Relaxed structures from a DFT study of W(CO)6 adsorbed on Si(100)-(2×1), with one OH and one H on each dimer, and every OH on the same side of the row

They can include metastable forms and reference structures, such as a clean host or a free molecule. Learned potentials proposed many of the starting structures, and made any amorphous part.

A slab (C6H24O10Si56W), relaxed in r2SCAN+rVV10 with the first 32 atoms held:
97
Lattice="10.8715 0 0 0 10.8715 0 0 0 32" pbc="T T F"
H 0.806 0.806 5.006
H 6.239 0.804 5
H 1.912 1.912 5.006
H 7.35 1.914 5
H 3.524 3.524 5.006
H 8.957 3.522 5
H 4.63 4.63 5.006
H 10.068 4.632 5
H 0.804 6.239 5
H 6.242 6.242 5.006
H 7.348 7.348 5.006
H 1.914 7.35 5
H 3.522 8.957 5
H 8.959 8.959 5.006
H 4.632 10.068 5
H 10.066 10.066 5.006
Si 0 0 5.928
Si 5.436 0 5.928
Si 2.718 2.718 5.928
Si 8.154 2.718 5.928
Si 0 5.436 5.928
Si 5.436 5.436 5.928
Si 2.718 8.154 5.928
Si 8.154 8.154 5.928
Si 4.077 1.359 7.287
Si 9.513 1.359 7.287
Si 1.359 4.077 7.287
Si 6.795 4.077 7.287
Si 4.077 6.795 7.287
Si 9.513 6.795 7.287
Si 1.359 9.513 7.287
Si 6.795 9.513 7.287
Si 8.13 0.024 8.642
Si 5.457 2.702 8.646
Si 10.85 2.74 8.641
Si 8.174 5.411 8.643
Si 2.698 5.459 8.645
Si 0.028 8.134 8.644
Si 5.411 8.175 8.641
Si 2.736 10.847 8.646
Si 1.351 1.357 9.924
Si 4.08 4.085 9.931
Si 6.784 6.787 9.918
Si 9.517 9.518 9.917
Si 6.795 1.362 10.078
Si 9.514 4.073 10.077
Si 1.371 6.803 10.082
Si 4.07 9.503 10.079
Si 2.73 2.704 11.234
Si 8.168 8.133 11.212
Si 10.865 0.003 11.256
Si 5.435 5.441 11.267
Si 8.161 2.712 11.48
Si 0.012 5.434 11.461
Si 2.732 8.145 11.504
Si 5.434 10.864 11.461
Si 4.009 1.41 12.724
Si 1.434 4.001 12.702
Si 6.742 4.143 12.725
Si 9.448 6.85 12.705
Si 6.869 9.422 12.673
Si 1.291 9.59 12.729
Si 9.572 1.288 12.758
Si 4.157 6.721 12.79
Si 2.2 0.523 13.943
Si 4.958 3.194 13.924
Si 7.671 5.931 13.94
Si 10.354 8.654 13.906
Si 8.624 10.335 13.936
Si 0.496 2.24 13.956
Si 3.227 4.873 13.956
Si 5.982 7.663 13.968
O 2.754 8.189 15.092
H 5.304 2.839 15.336
H 8.058 5.567 15.337
H 10.684 8.267 15.312
H 2.564 0.179 15.353
O 0.025 2.674 15.488
O 2.708 5.107 15.534
O 5.636 8.155 15.522
O 8.03 10.597 15.473
H 6.223 8.848 15.848
H 0.516 3.398 15.891
H 8.647 0.085 16.119
H 3.409 5.086 16.193
C 2.461 8.17 16.195
O 10.79 5.747 17.369
O 10.546 10.301 17.521
C 0.612 6.604 17.669
C 0.473 9.518 17.767
W 1.913 8.113 18.155
C 3.356 6.692 18.409
O 4.153 5.872 18.474
C 3.278 9.59 18.556
O 4.051 10.406 18.756
C 1.363 8.021 20.132
O 1.061 7.965 21.232

A slab (C6H24O10Si56W), relaxed in r2SCAN+rVV10 with the first 32 atoms held:
97
Lattice="10.8715 0 0 0 10.8715 0 0 0 32" pbc="T T F"
H 0.806 0.806 5.006
H 6.239 0.804 5
H 1.912 1.912 5.006
H 7.35 1.914 5
H 3.524 3.524 5.006
H 8.957 3.522 5
H 4.63 4.63 5.006
H 10.068 4.632 5
H 0.804 6.239 5
H 6.242 6.242 5.006
H 7.348 7.348 5.006
H 1.914 7.35 5
H 3.522 8.957 5
H 8.959 8.959 5.006
H 4.632 10.068 5
H 10.066 10.066 5.006
Si 0 0 5.928
Si 5.436 0 5.928
Si 2.718 2.718 5.928
Si 8.154 2.718 5.928
Si 0 5.436 5.928
Si 5.436 5.436 5.928
Si 2.718 8.154 5.928
Si 8.154 8.154 5.928
Si 4.077 1.359 7.287
Si 9.513 1.359 7.287
Si 1.359 4.077 7.287
Si 6.795 4.077 7.287
Si 4.077 6.795 7.287
Si 9.513 6.795 7.287
Si 1.359 9.513 7.287
Si 6.795 9.513 7.287
Si 8.132 0.022 8.641
Si 5.456 2.692 8.643
Si 10.851 2.742 8.646
Si 8.182 5.417 8.644
Si 2.693 5.457 8.641
Si 0.018 8.13 8.646
Si 5.413 8.178 8.642
Si 2.739 10.856 8.646
Si 1.362 1.368 9.931
Si 4.066 4.069 9.917
Si 6.8 6.801 9.917
Si 9.505 9.511 9.925
Si 6.797 1.355 10.077
Si 9.525 4.086 10.083
Si 1.352 6.785 10.079
Si 4.077 9.516 10.077
Si 5.451 5.415 11.21
Si 0.011 10.858 11.235
Si 2.716 2.724 11.268
Si 8.147 8.156 11.256
Si 8.166 2.716 11.46
Si 0.014 5.428 11.505
Si 2.716 8.146 11.46
Si 5.444 10.865 11.48
Si 9.587 1.284 12.704
Si 4.024 1.425 12.724
Si 6.731 4.132 12.703
Si 4.152 6.704 12.669
Si 9.446 6.872 12.731
Si 1.291 9.564 12.724
Si 1.44 4.005 12.793
Si 6.854 9.442 12.758
Si 2.241 0.476 13.923
Si 4.955 3.212 13.938
Si 7.637 5.935 13.904
Si 5.905 7.616 13.934
Si 10.353 8.678 13.945
Si 0.511 2.156 13.955
Si 3.269 4.946 13.968
Si 8.648 10.394 13.957
O 0.052 5.498 15.136
H 2.587 0.122 15.335
H 5.34 2.848 15.335
H 7.966 5.547 15.309
H 10.717 8.338 15.356
O 10.869 2.392 15.535
O 2.933 5.44 15.523
O 5.305 7.872 15.47
O 8.175 10.824 15.489
H 3.518 6.139 15.84
H 8.641 0.697 15.885
H 5.922 8.217 16.124
H 0.7 2.355 16.191
C 10.598 5.444 16.229
O 8.059 2.943 17.219
C 8.727 3.8 17.574
O 7.744 7.497 17.559
C 8.541 6.71 17.794
W 9.985 5.305 18.169
C 0.57 3.897 18.42
O 1.378 3.088 18.485
C 0.432 6.786 18.695
O 1.177 7.606 18.971
C 9.358 5.111 20.113
O 9.008 4.995 21.195

A slab (C6H24O10Si56W), relaxed in r2SCAN+rVV10 with the first 32 atoms held:
97
Lattice="10.8715 0 0 0 10.8715 0 0 0 32" pbc="T T F"
H 0.806 0.806 5.006
H 6.239 0.804 5
H 1.912 1.912 5.006
H 7.35 1.914 5
H 3.524 3.524 5.006
H 8.957 3.522 5
H 4.63 4.63 5.006
H 10.068 4.632 5
H 0.804 6.239 5
H 6.242 6.242 5.006
H 7.348 7.348 5.006
H 1.914 7.35 5
H 3.522 8.957 5
H 8.959 8.959 5.006
H 4.632 10.068 5
H 10.066 10.066 5.006
Si 0 0 5.928
Si 5.436 0 5.928
Si 2.718 2.718 5.928
Si 8.154 2.718 5.928
Si 0 5.436 5.928
Si 5.436 5.436 5.928
Si 2.718 8.154 5.928
Si 8.154 8.154 5.928
Si 4.077 1.359 7.287
Si 9.513 1.359 7.287
Si 1.359 4.077 7.287
Si 6.795 4.077 7.287
Si 4.077 6.795 7.287
Si 9.513 6.795 7.287
Si 1.359 9.513 7.287
Si 6.795 9.513 7.287
Si 8.132 0.022 8.641
Si 5.455 2.693 8.643
Si 10.851 2.742 8.645
Si 8.181 5.417 8.644
Si 2.693 5.457 8.642
Si 0.018 8.129 8.646
Si 5.413 8.178 8.642
Si 2.74 10.855 8.646
Si 1.363 1.368 9.93
Si 4.066 4.069 9.918
Si 6.8 6.801 9.917
Si 9.505 9.511 9.924
Si 6.796 1.355 10.077
Si 9.525 4.086 10.082
Si 1.353 6.785 10.08
Si 4.077 9.516 10.078
Si 5.451 5.415 11.212
Si 0.013 10.857 11.233
Si 2.717 2.723 11.268
Si 8.147 8.157 11.256
Si 8.166 2.717 11.46
Si 0.014 5.427 11.505
Si 2.716 8.146 11.461
Si 5.443 10.866 11.481
Si 9.588 1.282 12.7
Si 4.024 1.425 12.726
Si 6.731 4.132 12.705
Si 4.152 6.704 12.672
Si 9.445 6.872 12.729
Si 1.292 9.564 12.724
Si 1.439 4.003 12.791
Si 6.854 9.443 12.759
Si 2.239 0.477 13.925
Si 4.954 3.213 13.939
Si 7.637 5.936 13.905
Si 5.906 7.618 13.935
Si 10.354 8.677 13.943
Si 0.507 2.155 13.956
Si 3.266 4.945 13.968
Si 8.651 10.394 13.954
O 0.045 5.469 15.097
H 2.586 0.12 15.336
H 5.34 2.849 15.336
H 7.966 5.551 15.311
H 10.72 8.334 15.353
O 10.851 2.388 15.533
O 2.923 5.437 15.522
O 5.313 7.88 15.473
O 8.184 10.835 15.487
H 3.511 6.132 15.846
H 8.686 0.683 15.885
H 5.928 8.249 16.115
H 0.678 2.374 16.195
C 10.616 5.458 16.198
O 7.987 3.112 17.352
O 7.878 7.669 17.454
C 8.701 3.952 17.654
C 8.65 6.868 17.725
W 10.039 5.424 18.151
C 0.559 3.958 18.442
O 1.328 3.114 18.529
C 0.572 6.859 18.57
O 1.368 7.65 18.782
C 9.444 5.367 20.115
O 9.112 5.333 21.208

A slab (C6H24O10Si56W), relaxed in r2SCAN+rVV10 with the first 32 atoms held:
97
Lattice="10.8715 0 0 0 10.8715 0 0 0 32" pbc="T T F"
H 0.806 0.806 5.006
H 6.239 0.804 5
H 1.912 1.912 5.006
H 7.35 1.914 5
H 3.524 3.524 5.006
H 8.957 3.522 5
H 4.63 4.63 5.006
H 10.068 4.632 5
H 0.804 6.239 5
H 6.242 6.242 5.006
H 7.348 7.348 5.006
H 1.914 7.35 5
H 3.522 8.957 5
H 8.959 8.959 5.006
H 4.632 10.068 5
H 10.066 10.066 5.006
Si 0 0 5.928
Si 5.436 0 5.928
Si 2.718 2.718 5.928
Si 8.154 2.718 5.928
Si 0 5.436 5.928
Si 5.436 5.436 5.928
Si 2.718 8.154 5.928
Si 8.154 8.154 5.928
Si 4.077 1.359 7.287
Si 9.513 1.359 7.287
Si 1.359 4.077 7.287
Si 6.795 4.077 7.287
Si 4.077 6.795 7.287
Si 9.513 6.795 7.287
Si 1.359 9.513 7.287
Si 6.795 9.513 7.287
Si 8.133 0.024 8.645
Si 5.463 2.699 8.644
Si 10.847 2.74 8.641
Si 8.171 5.412 8.646
Si 2.695 5.46 8.642
Si 0.022 8.138 8.646
Si 5.414 8.175 8.641
Si 2.738 10.846 8.643
Si 1.348 1.351 9.917
Si 4.082 4.083 9.917
Si 6.787 6.793 9.924
Si 9.516 9.521 9.931
Si 6.807 1.368 10.082
Si 9.506 4.068 10.079
Si 1.36 6.798 10.078
Si 4.079 9.509 10.077
Si 2.733 2.697 11.211
Si 8.166 8.139 11.234
Si 10.87 0.006 11.268
Si 5.429 5.439 11.256
Si 8.168 2.71 11.505
Si 10.87 5.428 11.461
Si 2.726 8.147 11.48
Si 5.448 10.87 11.46
Si 4.013 1.414 12.704
Si 1.434 3.986 12.671
Si 6.727 4.154 12.73
Si 9.445 6.846 12.724
Si 6.87 9.437 12.701
Si 1.306 9.579 12.725
Si 9.593 1.286 12.792
Si 4.136 6.724 12.759
Si 2.237 0.495 13.939
Si 4.919 3.218 13.904
Si 3.188 4.899 13.935
Si 7.636 5.96 13.944
Si 10.393 8.63 13.924
Si 0.549 2.228 13.968
Si 5.932 7.677 13.956
Si 8.662 10.309 13.956
O 8.201 2.764 15.114
H 2.623 0.131 15.336
H 5.249 2.829 15.309
H 10.74 8.275 15.336
H 8.001 5.617 15.354
O 0.209 2.721 15.522
O 2.59 5.157 15.472
O 5.463 8.114 15.488
O 8.141 10.544 15.533
H 0.795 3.418 15.843
H 5.948 8.845 15.884
H 3.207 5.512 16.12
C 7.89 2.733 16.212
H 8.841 10.523 16.193
O 5.317 0.301 17.29
O 5.088 4.862 17.506
C 6.005 1.154 17.618
C 5.876 4.07 17.758
W 7.298 2.65 18.16
C 8.725 1.218 18.436
O 9.516 0.393 18.516
C 8.657 4.115 18.621
O 9.428 4.924 18.857
C 6.687 2.533 20.116
O 6.347 2.463 21.205

A slab (C6H24O10Si56W), relaxed in r2SCAN+rVV10 with the first 32 atoms held:
97
Lattice="10.8715 0 0 0 10.8715 0 0 0 32" pbc="T T F"
H 0.806 0.806 5.006
H 6.239 0.804 5
H 1.912 1.912 5.006
H 7.35 1.914 5
H 3.524 3.524 5.006
H 8.957 3.522 5
H 4.63 4.63 5.006
H 10.068 4.632 5
H 0.804 6.239 5
H 6.242 6.242 5.006
H 7.348 7.348 5.006
H 1.914 7.35 5
H 3.522 8.957 5
H 8.959 8.959 5.006
H 4.632 10.068 5
H 10.066 10.066 5.006
Si 0 0 5.928
Si 5.436 0 5.928
Si 2.718 2.718 5.928
Si 8.154 2.718 5.928
Si 0 5.436 5.928
Si 5.436 5.436 5.928
Si 2.718 8.154 5.928
Si 8.154 8.154 5.928
Si 4.077 1.359 7.287
Si 9.513 1.359 7.287
Si 1.359 4.077 7.287
Si 6.795 4.077 7.287
Si 4.077 6.795 7.287
Si 9.513 6.795 7.287
Si 1.359 9.513 7.287
Si 6.795 9.513 7.287
Si 8.131 0.021 8.644
Si 5.453 2.693 8.644
Si 10.863 2.737 8.643
Si 8.168 5.426 8.643
Si 2.69 5.461 8.645
Si 0.019 8.127 8.644
Si 5.42 8.165 8.643
Si 2.742 10.86 8.643
Si 1.381 1.375 9.944
Si 4.064 4.072 9.92
Si 9.502 9.5 9.921
Si 9.523 4.09 10.049
Si 6.79 6.792 9.951
Si 6.79 1.357 10.077
Si 1.353 6.792 10.087
Si 4.078 9.507 10.056
Si 5.428 5.396 11.25
Si 0.025 10.845 11.212
Si 2.728 2.748 11.297
Si 8.148 8.157 11.277
Si 8.179 2.73 11.43
Si 10.85 5.437 11.482
Si 2.725 8.161 11.46
Si 5.435 10.842 11.463
Si 9.59 1.273 12.645
Si 4.011 1.39 12.715
Si 6.774 4.151 12.705
Si 4.173 6.74 12.689
Si 1.292 9.572 12.727
Si 1.371 4.001 12.769
Si 9.441 6.871 12.757
Si 6.862 9.458 12.775
Si 2.21 0.493 13.947
Si 0.449 2.159 13.955
Si 5.475 2.696 14.015
Si 2.802 5.378 14.022
Si 7.647 5.946 13.97
Si 5.918 7.654 13.98
Si 10.364 8.675 13.954
Si 8.678 10.412 13.953
H 6.434 1.743 14.637
O 1.824 6.323 14.945
O 3.67 4.488 15.176
H 2.555 0.118 15.352
O 10.642 2.385 15.448
C 4.549 3.542 15.448
H 8.007 5.553 15.365
H 10.714 8.353 15.367
O 8.292 0.039 15.486
H 2.246 7.005 15.477
O 5.311 7.971 15.485
H 8.83 0.769 15.822
H 5.57 8.779 15.939
H 0.325 2.667 16.185
O 5.162 10.702 16.663
C 5.04 0.944 16.93
O 8.063 2.964 17.085
C 6.925 2.973 17.217
W 4.888 2.902 17.455
O 1.717 2.812 17.603
C 2.868 2.822 17.587
C 4.788 4.887 17.981
O 4.706 5.994 18.252
C 5.109 2.354 19.424
O 5.194 2.07 20.53
